Relaxed point defects in Tl9HoTe6 (I4/m)

Each is one defect in a periodic cell, named by the atoms that it adds and removes. Nearby atoms may have rearranged, and its site needn't be the most stable one. Unless it was free, the lattice is the bulk crystal's, which may come from another functional.

Te in place of one Ho atom (Ho3Te25Tl36, charge -3), loosely relaxed in r2SCAN+rVV10:
64
Lattice="-8.8669 -8.8669 0 8.8669 -8.8669 0 0 0 13.1355" pbc="T T T"
Te 3.045 -10.495 0.044
Te -3.072 -7.244 0.024
Te 1.593 -5.808 0.026
Ho -4.44 -4.441 0.049
Ho 4.412 -4.447 0.049
Te -1.626 -3.109 0.029
Te -1.641 -11.95 0.056
Tl -0.032 -8.898 0.055
Tl -1.265 -14.62 2.112
Tl 5.757 -10.116 2.139
Tl -5.79 -7.656 2.103
Tl 1.274 -3.08 2.114
Tl 1.266 -12.026 2.235
Tl -3.246 -10.218 2.249
Tl 3.099 -7.684 2.198
Tl -1.323 -5.635 2.214
Te -0.008 -0.014 2.494
Te 4.414 -13.302 3.095
Te 4.394 -4.417 3.106
Te 0.008 -8.936 3.504
Tl -1.329 -12.055 4.533
Tl 3.236 -10.275 4.524
Tl -3.158 -7.55 4.507
Tl 1.399 -5.636 4.486
Tl 1.28 -14.73 4.748
Tl -1.193 -2.852 4.713
Tl -5.924 -10.093 4.757
Tl 5.944 -7.598 4.751
Te 0.032 -17.651 5.255
Te 1.329 -11.692 6.601
Te -2.826 -10.183 6.592
Ho 0.004 -8.872 6.599
Te 2.811 -7.553 6.59
Te -1.302 -6.047 6.581
Tl -4.388 -4.419 6.612
Tl 4.429 -4.445 6.631
Te 5.675 -10.246 6.724
Te 1.416 -3.218 6.696
Te -1.395 -14.504 6.788
Te -5.622 -7.414 6.763
Tl 1.22 -14.758 8.647
Tl -5.899 -10.083 8.635
Tl 5.848 -7.598 8.636
Tl -1.213 -2.986 8.599
Tl 3.111 -10.203 8.706
Tl -3.097 -7.479 8.71
Tl 1.361 -5.764 8.714
Tl -1.467 -12.011 8.771
Te -0.005 -17.725 9.479
Te 0.004 -8.831 9.703
Te 4.417 -4.459 10.115
Te -4.409 -4.42 10.124
Tl -1.354 -14.559 11.008
Tl 1.318 -12.067 10.983
Tl 5.687 -10.203 11.006
Tl -3.114 -10.077 11.025
Tl 3.156 -7.638 11.02
Tl -5.634 -7.489 10.964
Tl -1.232 -5.772 11
Tl 1.306 -3.244 11.029
Tl -8.856 -8.865 12.553
Te 1.599 -14.646 13.099
Te -5.781 -10.475 13.103
Te 5.759 -7.255 13.132

Te in place of one Ho atom (Ho3Te25Tl36, charge -5), relaxed in r2SCAN+rVV10:
64
Lattice="-8.8669 -8.8669 0 8.8669 -8.8669 0 0 0 13.1355" pbc="T T T"
Ho 4.468 -13.219 0.008
Te -1.698 -11.968 0
Te -5.778 -10.507 0.005
Te -1.606 -3.07 0.018
Te 2.937 -10.501 0.074
Tl -0.1 -8.962 0.067
Tl -1.278 -14.59 2.083
Tl 5.792 -10.043 2.142
Tl -5.727 -7.533 2.093
Tl 1.253 -3.103 2.115
Tl 3.096 -7.725 2.173
Tl -1.348 -5.563 2.182
Tl 1.34 -12.124 2.325
Tl -3.368 -10.358 2.31
Te -0.05 -0.188 2.812
Te 4.432 -4.494 3.056
Te -4.423 -4.441 3.061
Te 0.096 -9.009 3.498
Tl -3.016 -7.606 4.37
Tl 1.39 -5.716 4.411
Tl 3.256 -10.233 4.548
Tl -1.237 -12.027 4.562
Tl 1.16 -15.008 4.716
Tl -6.203 -9.865 4.675
Tl 6.359 -7.688 4.744
Tl -1.176 -2.764 4.659
Te -8.522 -8.62 6.316
Tl 4.545 -13.178 6.538
Tl -4.446 -13.132 6.501
Te -1.216 -6.139 6.493
Te 1.348 -3.301 6.545
Te 1.369 -11.76 6.603
Te -2.769 -10.161 6.615
Ho 0.076 -8.922 6.591
Te 2.857 -7.537 6.553
Te -5.26 -7.213 6.558
Te 5.73 -10.129 6.658
Te -1.526 -14.382 6.864
Tl -6.29 -9.851 8.41
Tl 1.033 -15.336 8.488
Tl -1.328 -3.12 8.5
Tl 5.719 -7.538 8.609
Tl 3.14 -10.179 8.656
Tl -3.011 -7.47 8.68
Tl 1.39 -5.728 8.661
Tl -1.436 -11.965 8.841
Te 0.054 -8.821 9.697
Te 8.429 -9.181 9.809
Te -4.427 -4.434 10.083
Te 4.397 -4.404 10.078
Tl 1.361 -12.121 10.87
Tl -5.609 -7.374 10.918
Tl -1.333 -14.634 10.982
Tl -3.263 -10.105 10.976
Tl 3.102 -7.64 10.994
Tl -1.193 -5.761 11.008
Tl 1.23 -3.134 11.002
Tl 5.638 -10.08 11.082
Tl -8.671 -8.698 12.886
Te 1.646 -14.54 13.088
Te 5.767 -7.293 13.125
Te -3.101 -7.2 13.128
Te 1.576 -5.859 13.133
Ho 4.388 -4.487 13.13

Te in place of one Ho atom (Ho3Te25Tl36, charge -2, atomic moments summing to 0.6 μB), relaxed in r2SCAN+rVV10:
64
Lattice="-8.8669 -8.8669 0 8.8669 -8.8669 0 0 0 13.1355" pbc="T T T"
Te 3.033 -10.498 0.031
Te 5.774 -7.261 0.027
Te -3.074 -7.235 0.013
Te 1.611 -5.807 0.037
Ho 4.428 -13.301 0.068
Te -1.625 -11.963 0.05
Ho 4.426 -4.45 0.061
Te -1.619 -3.097 0.052
Tl -1.266 -14.595 2.142
Tl 5.722 -10.104 2.101
Tl -5.782 -7.676 2.072
Tl 1.222 -11.98 2.191
Tl -3.184 -10.144 2.187
Tl 3.054 -7.72 2.187
Tl -1.271 -5.674 2.173
Tl 1.324 -3.111 2.162
Te -0.003 -0.038 2.853
Te -4.447 -13.265 3.128
Te 4.424 -13.301 3.121
Te -0.001 -8.927 3.45
Tl -1.343 -12.043 4.499
Tl 3.224 -10.338 4.497
Tl -3.17 -7.494 4.482
Tl 1.412 -5.64 4.48
Tl -1.337 -2.969 4.636
Tl 1.434 -14.652 4.68
Tl -5.754 -10.075 4.698
Tl 5.78 -7.647 4.672
Te 0.006 -17.604 5.618
Ho 0.002 -8.874 6.54
Te -1.293 -6.03 6.545
Te 1.308 -11.718 6.58
Te -2.829 -10.188 6.573
Te 2.822 -7.556 6.566
Tl 4.417 -4.422 6.645
Te 1.386 -3.078 6.57
Te -1.406 -14.639 6.654
Te 5.637 -10.271 6.697
Tl -4.394 -4.421 6.688
Te -5.58 -7.412 6.763
Tl 1.216 -14.782 8.625
Tl -5.92 -10.055 8.642
Tl 5.822 -7.619 8.626
Tl 1.301 -5.745 8.635
Tl -1.221 -2.974 8.585
Tl -1.394 -12.044 8.677
Tl 3.094 -10.214 8.714
Tl -3.08 -7.451 8.725
Te 8.844 -8.852 9.615
Te 0.005 -8.845 9.631
Te 4.432 -4.452 10.124
Te -4.403 -4.421 10.137
Tl -1.343 -14.592 11.011
Tl 1.314 -12.095 10.991
Tl 5.71 -10.17 11.032
Tl -3.13 -10.114 10.996
Tl 3.166 -7.594 10.995
Tl -5.637 -7.497 10.991
Tl -1.244 -5.737 11.012
Tl 1.299 -3.236 11.044
Tl -8.85 -8.866 12.758
Te 1.593 -14.652 13.117
Te -5.783 -10.481 13.119
Tl -0.03 -8.891 13.113

Te in place of one Ho atom (Ho3Te25Tl36, charge -4, atomic moments summing to 0.6 μB), loosely relaxed in r2SCAN+rVV10:
64
Lattice="-8.8669 -8.8669 0 8.8669 -8.8669 0 0 0 13.1355" pbc="T T T"
Te -1.675 -11.95 0.008
Te 3.042 -10.504 0.019
Te -1.62 -3.098 0.015
Tl -0.047 -8.924 0.103
Tl -1.303 -14.586 2.083
Tl 5.756 -10.117 2.13
Tl -5.724 -7.62 2.087
Tl 1.236 -3.086 2.096
Tl 1.329 -12.075 2.25
Tl 3.124 -7.654 2.182
Tl -1.392 -5.584 2.234
Tl -3.335 -10.326 2.264
Te -8.838 -8.856 2.645
Te 4.403 -13.303 3.034
Te 4.385 -4.468 3.029
Te 0.046 -8.951 3.542
Tl -1.266 -11.984 4.533
Tl -3.079 -7.635 4.49
Tl 1.358 -5.685 4.48
Tl 3.228 -10.219 4.557
Tl 1.131 -14.961 4.724
Tl -6.132 -9.972 4.725
Tl -1.106 -2.628 4.725
Tl 6.193 -7.726 4.757
Te -8.785 -8.808 5.87
Tl -4.435 -13.257 6.483
Tl -4.363 -4.405 6.494
Te 1.329 -11.708 6.593
Te -2.792 -10.165 6.623
Ho 0.031 -8.876 6.649
Te 2.835 -7.553 6.601
Te -1.288 -6.072 6.571
Te -5.51 -7.362 6.736
Te 1.416 -3.3 6.679
Te -1.452 -14.419 6.791
Te 5.623 -10.242 6.79
Tl 1.21 -14.798 8.566
Tl -5.966 -10.037 8.564
Tl 5.772 -7.527 8.614
Tl -1.217 -3.012 8.576
Tl 3.108 -10.272 8.741
Tl -3.087 -7.444 8.718
Tl 1.426 -5.736 8.716
Tl -1.49 -12.028 8.819
Te 8.802 -8.847 9.513
Te 0 -8.835 9.751
Te -4.42 -4.427 10.073
Te 4.407 -4.425 10.053
Tl -5.692 -7.495 10.938
Tl -1.282 -14.665 11
Tl 1.297 -12.083 10.98
Tl 5.783 -10.104 10.98
Tl -3.143 -10.047 10.997
Tl 3.102 -7.685 10.986
Tl -1.181 -5.79 10.968
Tl 1.27 -3.17 11.008
Tl -8.848 -8.881 12.738
Te 1.597 -14.644 13.1
Te -5.78 -10.482 13.11
Te 5.746 -7.272 13.105
Te -3.055 -7.232 13.116
Te 1.585 -5.823 13.112
Ho 4.394 -4.462 13.106
Ho -4.429 -4.433 13.11

Te in place of one Tl atom (Ho4Te25Tl35, charge +3), relaxed in r2SCAN+rVV10:
64
Lattice="-8.8669 -8.8669 0 8.8669 -8.8669 0 0 0 13.1355" pbc="T T T"
Te -5.871 -10.363 0.034
Tl -0.015 -8.895 0.059
Te 6.123 -7.55 0.065
Te 8.654 -8.765 0.362
Tl 1.266 -11.89 2.054
Tl -3.127 -10.102 2.071
Tl 3.018 -7.737 2.109
Tl -5.716 -7.521 2.11
Tl -1.262 -5.795 2.085
Tl 1.247 -3.199 2.072
Tl -1.343 -14.391 2.183
Tl 5.657 -10.361 2.159
Te 4.443 -4.48 2.969
Te -4.431 -4.445 3.01
Te -8.85 -8.87 3.095
Te 0.046 -8.861 3.527
Tl -5.612 -10.303 4.437
Tl 5.664 -7.611 4.437
Tl 1.392 -14.412 4.467
Tl -1.298 -11.912 4.457
Tl 3.147 -10.223 4.512
Tl -3.152 -7.632 4.493
Tl 1.411 -5.685 4.466
Tl -1.286 -3.283 4.492
Te -1.317 -14.955 6.504
Tl -4.397 -13.32 6.477
Te 6.101 -10.203 6.517
Te -6.126 -7.578 6.541
Te -1.339 -6.031 6.538
Tl -4.438 -4.461 6.473
Te 1.297 -2.745 6.529
Te 1.319 -11.702 6.588
Te -2.824 -10.183 6.585
Ho 0.021 -8.837 6.621
Te 2.868 -7.539 6.609
Ho 8.84 -8.857 6.987
Tl 1.372 -14.436 8.642
Tl 3.298 -10.257 8.602
Tl -5.588 -10.217 8.633
Tl 1.393 -5.535 8.61
Tl -1.439 -12.164 8.653
Tl -3.249 -7.393 8.675
Tl 5.605 -7.435 8.673
Tl -1.475 -3.386 8.655
Te 0.005 -8.832 9.702
Te -0.016 -17.699 9.923
Te -4.457 -4.473 10.007
Te 4.457 -4.521 10.056
Tl 2.949 -7.723 10.9
Tl -1.207 -14.631 11.014
Tl 1.218 -11.911 11.005
Tl 5.831 -10.11 10.966
Tl -3.009 -9.973 10.967
Tl -5.844 -7.62 11.026
Tl 1.197 -3.029 11.003
Tl -1.072 -5.891 11.06
Te 1.558 -14.607 13.119
Ho -4.538 -13.069 13.07
Te -1.644 -11.963 13.104
Te 3.147 -10.46 13.096
Te -3.09 -7.273 13.079
Te 1.683 -5.81 13.098
Ho -4.424 -4.449 13.057
Te -1.538 -3.13 13.1

Te in place of one Tl atom (Ho4Te25Tl35, charge +1), relaxed in r2SCAN+rVV10:
64
Lattice="-8.8669 -8.8669 0 8.8669 -8.8669 0 0 0 13.1355" pbc="T T T"
Ho -4.397 -13.319 0.041
Te -5.766 -10.528 0.015
Te -3.092 -7.308 0.033
Te 5.806 -7.259 0.05
Te -1.76 -3.187 0.25
Tl 1.107 -11.805 2.046
Tl -3.064 -10.157 2.091
Tl -6 -7.857 2.123
Tl 2.975 -7.725 2.101
Tl -1.074 -5.916 2.1
Tl 1.197 -3.076 2.094
Tl -1.074 -14.732 2.217
Tl 5.718 -9.947 2.179
Te -4.401 -13.319 3.11
Te 4.377 -13.305 3.144
Te -0.108 -0.124 3.339
Te 0.032 -8.919 3.528
Te 2.007 -14.341 4.247
Tl -5.581 -10.414 4.36
Tl -3.092 -7.596 4.369
Tl 5.551 -7.448 4.492
Tl 1.459 -5.56 4.498
Tl -1.336 -3.213 4.453
Tl -1.178 -12.095 4.581
Tl 3.107 -10.216 4.59
Te -6.099 -7.438 6.203
Ho 8.792 -8.865 6.406
Te -1.292 -14.879 6.511
Te 5.995 -10.18 6.527
Te -2.876 -10.131 6.525
Te -1.385 -5.98 6.536
Te 1.342 -2.79 6.515
Tl -4.398 -13.3 6.596
Ho -0.026 -8.779 6.633
Tl 4.373 -13.186 6.739
Te 2.843 -7.48 6.65
Te 1.26 -11.534 6.815
Tl 1.303 -14.582 8.587
Tl -1.373 -3.182 8.649
Tl -1.501 -12.083 8.694
Tl -5.6 -10.283 8.667
Tl -3.168 -7.471 8.66
Tl 5.782 -7.503 8.666
Tl 1.249 -5.627 8.695
Tl 3.197 -10.053 8.753
Te -8.774 -8.824 9.486
Te -0.065 -8.733 9.701
Te -4.424 -4.444 10.075
Te 4.34 -4.424 10.087
Tl 1.238 -11.997 10.937
Tl -1.214 -14.714 11.021
Tl -5.759 -7.718 11.037
Tl 3.184 -7.555 11.036
Tl 5.848 -10.128 11.139
Tl -2.984 -9.996 11.071
Tl -1.28 -5.742 11.098
Tl 1.231 -3.16 11.094
Tl -0.03 -0.089 13.023
Te 1.539 -14.71 13.07
Te -1.567 -11.991 13.122
Te 3.069 -10.54 13.092
Tl 0.023 -8.867 13.07
Te 1.603 -5.772 13.132
Ho -4.531 -4.54 13.078

Te in place of one Tl atom (Ho4Te25Tl35, charge +2, atomic moments summing to 0.6 μB), relaxed in r2SCAN+rVV10:
64
Lattice="-8.8669 -8.8669 0 8.8669 -8.8669 0 0 0 13.1355" pbc="T T T"
Te -5.851 -10.397 0.014
Tl -0.005 -8.894 0.069
Te 6.081 -7.501 0.094
Te 8.614 -8.725 0.465
Tl 1.219 -3.184 2.05
Tl 1.324 -11.909 2.056
Tl 5.672 -10.365 2.135
Tl -3.145 -10.099 2.056
Tl 3.029 -7.741 2.104
Tl -5.75 -7.524 2.074
Tl -1.291 -5.786 2.092
Tl -1.33 -14.364 2.179
Te -4.444 -4.455 3.014
Te 4.436 -4.469 2.973
Te 0.013 -17.713 3.206
Te 0.045 -8.856 3.541
Tl -1.268 -11.882 4.442
Tl -5.623 -10.288 4.422
Tl 5.688 -7.622 4.42
Tl 1.373 -14.44 4.467
Tl 3.151 -10.23 4.502
Tl -3.148 -7.625 4.479
Tl 1.399 -5.685 4.461
Tl -1.286 -3.256 4.478
Te -1.332 -14.955 6.519
Tl -4.394 -13.322 6.464
Te 6.09 -10.206 6.523
Te -6.121 -7.579 6.547
Te -1.343 -6.027 6.543
Tl -4.446 -4.467 6.454
Te 1.302 -2.746 6.521
Te 1.316 -11.701 6.584
Te -2.824 -10.185 6.582
Ho 0.025 -8.836 6.628
Te 2.873 -7.538 6.61
Ho 8.835 -8.861 6.966
Tl 1.373 -14.442 8.646
Tl 3.311 -10.28 8.615
Tl -5.595 -10.229 8.65
Tl 1.39 -5.536 8.622
Tl -1.44 -12.169 8.663
Tl -3.26 -7.393 8.676
Tl 5.609 -7.447 8.696
Tl -1.482 -3.385 8.659
Te 0.009 -8.837 9.692
Te -0.005 -17.694 9.897
Te -4.442 -4.478 9.972
Te 4.464 -4.521 10.049
Tl 2.944 -7.744 10.894
Tl -1.176 -14.652 11.034
Tl 1.237 -11.91 10.99
Tl 5.874 -10.096 11.01
Tl -3.003 -9.964 10.969
Tl -5.852 -7.623 11.035
Tl -1.112 -5.893 11.04
Tl 1.151 -3.023 11.026
Ho -4.415 -4.454 13.04
Te 1.617 -14.505 13.082
Ho -4.514 -13.097 13.065
Te -1.64 -11.952 13.099
Te 3.152 -10.445 13.073
Te -3.086 -7.303 13.084
Te 1.698 -5.818 13.089
Te -1.588 -3.242 13.093

Ho in place of one Te atom (Ho5Te23Tl36, charge +1, atomic moments summing to 1 μB), relaxed in r2SCAN+rVV10:
64
Lattice="-8.8669 -8.8669 0 8.8669 -8.8669 0 0 0 13.1355" pbc="T T T"
Te 3.031 -10.662 0.019
Te 1.666 -5.831 0.019
Te 5.833 -7.424 0.103
Ho -4.284 -13.412 0.161
Te -1.356 -12.14 0.249
Ho 1.536 -13.149 1.008
Tl -0.777 -15.196 1.942
Tl -5.951 -7.604 1.863
Tl -1.218 -5.672 1.947
Tl 5.966 -10.134 2.037
Tl 1.215 -3.066 2.046
Tl -3.117 -9.893 2.055
Tl 2.978 -7.82 2.168
Te 4.127 -13.408 2.817
Tl 1.052 -11.106 3.225
Te 4.246 -4.529 3.19
Te -0.205 -8.498 3.42
Te 0.011 -0.211 3.373
Tl -1.776 -12.5 4.071
Tl 5.764 -7.335 4.16
Tl -5.641 -10.252 4.397
Tl 1.219 -14.447 4.529
Tl -3.343 -7.473 4.46
Tl 1.304 -5.522 4.521
Tl 3.739 -10.184 4.597
Tl -1.388 -3.324 4.559
Te 1.361 -11.676 6.395
Te -2.815 -10.308 6.429
Ho 8.781 -8.898 6.425
Te 2.803 -7.595 6.41
Te -1.41 -14.926 6.497
Ho -0.062 -8.911 6.478
Te -6.117 -7.574 6.468
Te 6.037 -10.31 6.646
Tl -4.483 -4.488 6.623
Te 1.326 -2.794 6.56
Te -1.413 -6.086 6.696
Tl 4.348 -4.376 6.753
Tl 5.562 -7.526 8.549
Tl -1.241 -12.108 8.568
Tl 1.302 -5.871 8.563
Tl 1.228 -14.857 8.707
Tl 3.018 -10.11 8.665
Tl -3.331 -7.721 8.673
Tl -5.973 -9.901 8.849
Tl -1.217 -3.267 8.754
Te -0.025 -8.919 9.548
Te 8.68 -8.916 9.48
Te -4.315 -4.498 9.996
Te -4.212 -13.438 10.219
Tl 1.524 -12.224 10.815
Tl 5.752 -10.072 10.885
Tl -1.151 -5.97 10.91
Tl 1.599 -3.389 10.941
Tl -3.049 -10.248 11.034
Tl -1.251 -14.712 11.098
Tl 3.186 -7.594 11.071
Tl -6.298 -6.576 11.732
Tl -8.554 -8.865 12.758
Te -1.328 -2.95 12.94
Tl 0.015 -8.969 12.987
Te -3.127 -7.301 13.015
Ho -3.966 -4.339 12.984
Te -5.623 -10.631 13.132

Ho in place of one Te atom (Ho5Te23Tl36, charge +3), loosely relaxed in r2SCAN+rVV10:
64
Lattice="-8.8669 -8.8669 0 8.8669 -8.8669 0 0 0 13.1355" pbc="T T T"
Te 2.995 -10.799 0.012
Te 5.785 -7.434 0.018
Ho 4.503 -4.549 0.006
Te -1.254 -12.231 0.069
Ho 1.531 -13.192 1.123
Tl -5.872 -7.611 1.818
Tl -3.056 -10.126 2.027
Tl -1.068 -5.639 1.978
Tl -1.273 -14.946 2.118
Tl 5.955 -10.09 2.077
Tl 3.044 -7.746 2.128
Tl 1.307 -2.968 2.073
Te 4.124 -13.419 2.799
Te 4.448 -4.594 3.065
Tl 0.908 -11.145 3.204
Te -0.022 -0.115 3.406
Te -0.165 -8.523 3.502
Tl -5.623 -10.239 4.41
Tl -3.294 -7.454 4.362
Tl 1.223 -14.547 4.467
Tl -1.74 -12.333 4.477
Tl 3.628 -10.287 4.548
Tl 5.655 -7.532 4.492
Tl 1.425 -5.506 4.484
Tl -1.299 -3.284 4.523
Te 1.307 -11.7 6.415
Te -6.082 -7.577 6.426
Te -2.877 -10.216 6.547
Te 2.807 -7.568 6.463
Tl -4.472 -4.508 6.55
Ho -0.032 -0.054 6.484
Te -1.362 -14.922 6.565
Te 6.044 -10.31 6.607
Ho -0.063 -8.894 6.558
Te 1.344 -2.814 6.562
Te -1.406 -6.086 6.666
Tl 4.333 -4.383 6.695
Tl 3.197 -10.193 8.531
Tl 5.514 -7.532 8.54
Tl -1.426 -12.125 8.6
Tl 1.358 -5.745 8.592
Tl 1.309 -14.793 8.693
Tl -3.418 -7.515 8.679
Tl -1.31 -3.343 8.723
Tl -5.85 -9.967 8.818
Te 8.77 -8.932 9.544
Te 0.057 -8.95 9.644
Te -4.425 -4.499 10.008
Te 4.533 -4.555 10.097
Tl 1.27 -11.949 10.708
Tl -1.403 -14.777 10.871
Tl 5.86 -10.023 10.888
Tl -1.106 -6.039 10.911
Tl -3.013 -10.081 10.977
Tl 3.099 -7.727 11.026
Tl 1.435 -3.232 10.955
Tl -5.924 -7.072 11.49
Tl -8.679 -8.736 12.922
Ho -3.905 -4.356 12.961
Te -1.319 -2.926 13.018
Te -5.608 -10.574 13.092
Tl 0.052 -8.995 13.108
Te -3.058 -7.309 13.105
Te 1.647 -5.818 13.095

Ho in place of one Te atom (Ho5Te23Tl36, charge +5), loosely relaxed in r2SCAN+rVV10:
64
Lattice="-8.8669 -8.8669 0 8.8669 -8.8669 0 0 0 13.1355" pbc="T T T"
Ho 4.484 -4.566 0.034
Te 3.093 -10.704 0.069
Tl -8.711 -8.771 0.109
Te -2.96 -7.284 0.12
Te 5.817 -7.401 0.171
Te -1.426 -2.979 0.246
Te 2.164 -14.687 0.846
Tl -2.894 -10.241 2.107
Tl 3.028 -7.703 2.062
Tl -0.893 -5.853 2.126
Tl -1.215 -14.57 2.197
Tl 1.434 -3.042 2.221
Tl 1.11 -11.688 2.43
Tl 6.04 -9.958 2.436
Tl -5.695 -8.315 2.383
Te -4.363 -13.359 3.093
Te -8.788 -8.837 3.523
Te -0.011 -8.794 3.572
Tl 1.336 -14.608 4.514
Tl -3.06 -7.605 4.542
Tl 5.576 -7.379 4.502
Tl -1.144 -3.342 4.534
Tl 3.173 -10.056 4.566
Tl 1.491 -5.661 4.576
Tl -1.396 -12.047 4.693
Tl -5.405 -10.485 4.739
Te 6.075 -10.241 6.403
Te -1.313 -14.863 6.589
Te 1.322 -11.607 6.62
Ho 0.002 -8.787 6.636
Te -1.374 -5.983 6.63
Tl -4.516 -4.522 6.629
Ho 0.016 -0.026 6.578
Te -6.048 -7.569 6.668
Te 2.879 -7.551 6.684
Tl 4.367 -4.48 6.662
Te 1.3 -2.831 6.671
Te -2.797 -10.135 6.784
Tl 3.771 -10.204 8.537
Tl 5.75 -7.57 8.629
Tl 1.359 -5.522 8.744
Tl -1.426 -3.185 8.66
Tl 1.238 -14.734 8.764
Tl -1.753 -12.437 8.762
Tl -5.748 -10.112 8.811
Tl -3.293 -7.404 8.758
Tl 0.929 -11.067 9.557
Te -0.149 -8.399 9.685
Te -0.015 -0.021 9.674
Te 4.516 -4.681 10.118
Te 4.144 -13.331 10.22
Tl -2.949 -10.022 11.023
Tl 3.13 -7.775 11.013
Tl -1.337 -14.935 11.115
Tl 1.22 -3.036 11.113
Tl 5.961 -10.038 11.196
Tl -1.207 -5.612 11.158
Tl -5.681 -7.661 11.355
Ho 1.439 -12.818 11.918
Te -1.337 -12.082 13.014
Te -5.603 -10.591 13.124
Tl 0.088 -8.854 13.104
Te 1.638 -5.785 13.077
Ho -4.056 -4.433 13.094

Ho in place of one Te atom (Ho5Te23Tl36, charge -1), loosely relaxed in r2SCAN+rVV10:
64
Lattice="-8.8669 -8.8669 0 8.8669 -8.8669 0 0 0 13.1355" pbc="T T T"
Te 3.048 -10.654 0.027
Ho -4.255 -13.415 0.087
Te 5.812 -7.435 0.053
Te -1.369 -12.105 0.218
Ho 1.515 -13.075 1.169
Tl -0.716 -15.209 1.759
Tl -5.872 -7.674 1.854
Tl 5.874 -10.233 1.964
Tl -1.295 -5.644 1.991
Tl 1.2 -3.063 1.971
Tl -3.099 -9.938 2.091
Tl 3.017 -7.796 2.11
Te 4.169 -13.412 2.831
Te 4.222 -4.519 3.125
Tl 1.208 -10.99 3.316
Te 0.039 -0.191 3.381
Te -0.228 -8.469 3.462
Tl -1.733 -12.548 3.881
Tl 5.93 -7.271 3.954
Tl -5.649 -10.252 4.395
Tl 1.174 -14.449 4.495
Tl -3.378 -7.527 4.491
Tl 1.308 -5.545 4.514
Tl -1.365 -3.251 4.541
Tl 3.823 -9.985 4.667
Te 1.355 -11.663 6.413
Ho 8.802 -8.854 6.441
Te -1.424 -14.93 6.465
Te -2.825 -10.326 6.455
Ho -0.09 -8.912 6.511
Te 2.778 -7.591 6.492
Te -6.124 -7.515 6.476
Tl 4.38 -13.305 6.551
Te 1.323 -2.787 6.56
Te 6.068 -10.275 6.682
Te -1.417 -6.051 6.665
Tl 4.382 -4.438 6.677
Tl -1.239 -12.204 8.579
Tl 1.252 -5.796 8.573
Tl 2.997 -10.134 8.708
Tl -5.857 -9.958 8.749
Tl -3.301 -7.68 8.659
Tl 5.691 -7.512 8.667
Tl -1.255 -3.269 8.768
Tl 1.32 -14.887 8.864
Te 8.736 -8.937 9.477
Te -0.048 -8.878 9.57
Te -4.352 -4.52 9.909
Te -4.302 -13.416 10.143
Tl 1.499 -12.224 10.875
Tl 5.688 -10.181 10.898
Tl -1.188 -5.943 10.919
Tl 1.588 -3.338 10.932
Tl -2.998 -10.237 11.007
Tl 3.158 -7.56 11.008
Tl -1.059 -14.771 11.2
Tl 2.074 -15.256 12.18
Tl -8.563 -9.005 12.732
Ho -4.179 -4.569 12.894
Te -1.497 -3.124 12.929
Te -5.567 -10.638 13.103
Tl 0.063 -8.904 13.067
Te -2.989 -7.394 13.054
Te 1.671 -5.811 13.124

Ho in place of one Te atom (Ho5Te23Tl36, charge +2, atomic moments summing to 0.5 μB), loosely relaxed in r2SCAN+rVV10:
64
Lattice="-8.8669 -8.8669 0 8.8669 -8.8669 0 0 0 13.1355" pbc="T T T"
Te 2.97 -10.618 0.031
Te 1.653 -5.85 0.007
Te 5.86 -7.415 0.137
Ho 4.554 -4.575 0.133
Te -1.31 -12.194 0.175
Ho 1.531 -13.113 1.097
Tl -0.736 -15.224 1.95
Tl -6.01 -7.656 1.937
Tl -1.258 -5.664 1.929
Tl -3.123 -9.946 2.001
Tl 1.25 -3.077 2.033
Tl 5.991 -10.125 2.055
Tl 2.984 -7.799 2.177
Te 4.119 -13.418 2.793
Te 4.299 -4.527 3.172
Tl 1.019 -11.095 3.283
Te 0.01 -0.232 3.379
Te -0.206 -8.497 3.453
Tl -1.762 -12.471 4.186
Tl 5.757 -7.353 4.234
Tl -5.603 -10.297 4.422
Tl -3.321 -7.488 4.436
Tl 1.334 -5.518 4.489
Tl 1.233 -14.42 4.576
Tl 3.733 -10.197 4.557
Tl -1.337 -3.339 4.551
Te 1.369 -11.676 6.437
Te 2.809 -7.57 6.398
Ho -0.036 -0.036 6.433
Te -1.361 -14.925 6.534
Te -2.813 -10.29 6.491
Ho -0.053 -8.904 6.514
Te -6.078 -7.579 6.466
Te 6.065 -10.301 6.59
Tl -4.463 -4.49 6.565
Te 1.343 -2.816 6.562
Te -1.425 -6.117 6.716
Tl 4.348 -4.387 6.741
Tl 3.223 -10.117 8.545
Tl 5.548 -7.513 8.519
Tl -1.292 -12.146 8.552
Tl 1.312 -5.85 8.57
Tl -3.416 -7.622 8.714
Tl 1.303 -14.921 8.778
Tl -5.931 -9.953 8.847
Tl -1.279 -3.303 8.751
Te 8.695 -8.974 9.474
Te 0.072 -8.98 9.604
Te -4.38 -4.398 9.945
Te -4.237 -13.448 10.194
Tl 1.38 -11.993 10.763
Tl 5.801 -9.982 10.939
Tl -1.18 -6.028 10.911
Tl 1.542 -3.401 10.941
Tl -1.362 -14.75 10.999
Tl -3.032 -10.227 11.002
Tl 3.128 -7.676 11.058
Tl -6.253 -6.551 11.724
Tl -8.528 -8.872 12.705
Ho -3.999 -4.252 12.936
Te -3.276 -7.256 12.973
Te -1.323 -2.95 12.953
Te -5.626 -10.635 13.103
Tl -0.028 -8.974 13.051
